Relaxed surfaces of MnInPd2 (Fm-3m)

Miller indices refer to the conventional cell with roughly a = 6.4 Å. A slab's termination, or an adsorbate's site, needn't be the most stable one. Unless it was free, the lattice is the bulk crystal's, which may come from another functional.

A (110) slab (5 In, 5 Mn and 10 Pd atoms, net moment 22.8 μB), relaxed in r2SCAN:
20
Lattice="4.5087 0 0 0 6.3763 0 0 0 23.3575" pbc="T T F"
In 0 3.188 7
Mn 0 0 7.208
Pd 2.254 1.641 7.319
Pd 2.254 4.736 7.319
In 2.254 0 9.448
Pd 0 1.626 9.411
Pd 0 4.75 9.411
Mn 2.254 3.188 9.456
Mn 0 0 11.679
Pd 2.254 1.586 11.679
In 0 3.188 11.679
Pd 2.254 4.791 11.679
In 2.254 0 13.91
Pd 0 1.626 13.947
Mn 2.254 3.188 13.902
Pd 0 4.75 13.947
Pd 2.254 1.641 16.038
Pd 2.254 4.736 16.038
Mn 0 0 16.149
In 0 3.188 16.358

A (331) slab (16 In, 16 Mn and 32 Pd atoms, net moment 73.5 μB), relaxed in r2SCAN:
64
Lattice="4.5087 0 0 0 19.6531 0 0 0 26.0426" pbc="T T F"
Mn 0 19.53 7.368
In 0 16.444 7.724
Pd 2.254 17.995 7.742
In 2.254 6.631 7.803
Pd 0 8.067 7.825
Pd 0 5.177 8.417
Pd 2.254 15.054 8.419
Mn 2.254 3.631 8.623
Mn 0 13.486 8.69
Pd 0 2.113 9.025
Pd 2.254 11.956 9.145
In 2.254 0.593 9.216
In 0 10.395 9.159
Pd 2.254 8.837 9.672
Pd 0 18.574 9.77
Mn 0 7.237 10.173
Mn 2.254 17.064 10.154
Pd 2.254 5.685 10.49
Pd 0 15.565 10.467
In 0 4.138 10.873
In 2.254 13.987 10.879
Pd 2.254 2.567 11.177
Pd 0 12.361 11.202
Mn 0 1.016 11.547
Mn 2.254 10.836 11.557
Pd 2.254 19.163 11.84
Pd 0 9.359 11.863
In 2.254 7.795 12.251
In 0 17.619 12.332
Pd 0 6.231 12.674
Pd 2.254 16.061 12.673
Mn 2.254 4.652 13.03
Mn 0 14.484 13.013
Pd 0 3.075 13.369
Pd 2.254 12.905 13.368
In 2.254 1.517 13.71
In 0 11.341 13.792
Pd 2.254 9.777 14.179
Pd 0 19.626 14.203
Mn 0 8.299 14.486
Mn 2.254 18.12 14.495
Pd 2.254 6.774 14.84
Pd 0 16.569 14.866
In 0 5.149 15.164
In 2.254 14.998 15.17
Pd 2.254 3.571 15.576
Pd 0 13.45 15.552
Mn 0 2.072 15.888
Mn 2.254 11.899 15.87
Pd 2.254 0.562 16.272
Pd 0 10.298 16.371
In 0 18.543 16.827
Pd 0 7.18 16.898
In 2.254 8.741 16.884
Pd 2.254 17.023 17.018
Mn 2.254 5.649 17.353
Mn 0 15.505 17.42
Pd 0 4.082 17.623
Pd 2.254 13.959 17.625
Pd 2.254 11.069 18.218
In 0 12.505 18.239
Pd 0 1.14 18.301
In 2.254 2.692 18.318
Mn 2.254 19.259 18.675

A (111) slab (3 In, 3 Mn and 6 Pd atoms, net moment 13.6 μB), relaxed in r2SCAN with the first 4 atoms held:
12
Lattice="4.5087 0 0 -2.2544 3.9047 0 0 0 24.4638" pbc="T T F"
Pd 0 2.603 10.851
In 2.254 1.302 11.772
Pd 0 0 12.692
Mn 0 2.603 13.612
Pd 0 0 7.499
In 0 2.603 7.998
Pd 2.254 1.302 9
Mn 0 0 10.005
Pd 2.254 1.302 14.487
In 0 0 15.554
Pd 0 2.603 16.293
Mn 2.254 1.302 17.117

A (211) slab (8 In, 8 Mn and 16 Pd atoms, net moment 37 μB), relaxed in r2SCAN:
32
Lattice="4.5087 0 0 0 11.0441 0 0 0 23.4509" pbc="T T F"
In 0 5.569 7.167
Mn 0 11.019 7.327
Pd 0 2.873 7.448
Pd 0 8.296 7.406
In 2.254 1.755 8.292
Pd 2.254 4.56 8.444
Mn 2.254 7.313 8.388
Pd 2.254 10.043 8.431
Pd 0 0.973 9.811
Pd 0 6.461 9.811
Mn 0 3.72 9.862
In 0 9.244 9.873
Pd 2.254 2.684 10.993
In 2.254 5.453 11.034
Pd 2.254 8.193 11.029
Mn 2.254 11.017 11.027
In 0 1.91 12.417
Mn 0 7.39 12.424
Pd 0 10.213 12.422
Pd 0 4.679 12.458
Pd 2.254 0.902 13.64
Mn 2.254 3.643 13.589
Pd 2.254 6.39 13.64
In 2.254 9.162 13.578
Pd 0 2.803 15.007
Pd 0 8.364 15.02
Mn 0 0.049 15.063
In 0 5.608 15.158
Pd 2.254 4.49 16.003
Pd 2.254 10.111 16.045
Mn 2.254 7.388 16.124
In 2.254 1.793 16.284
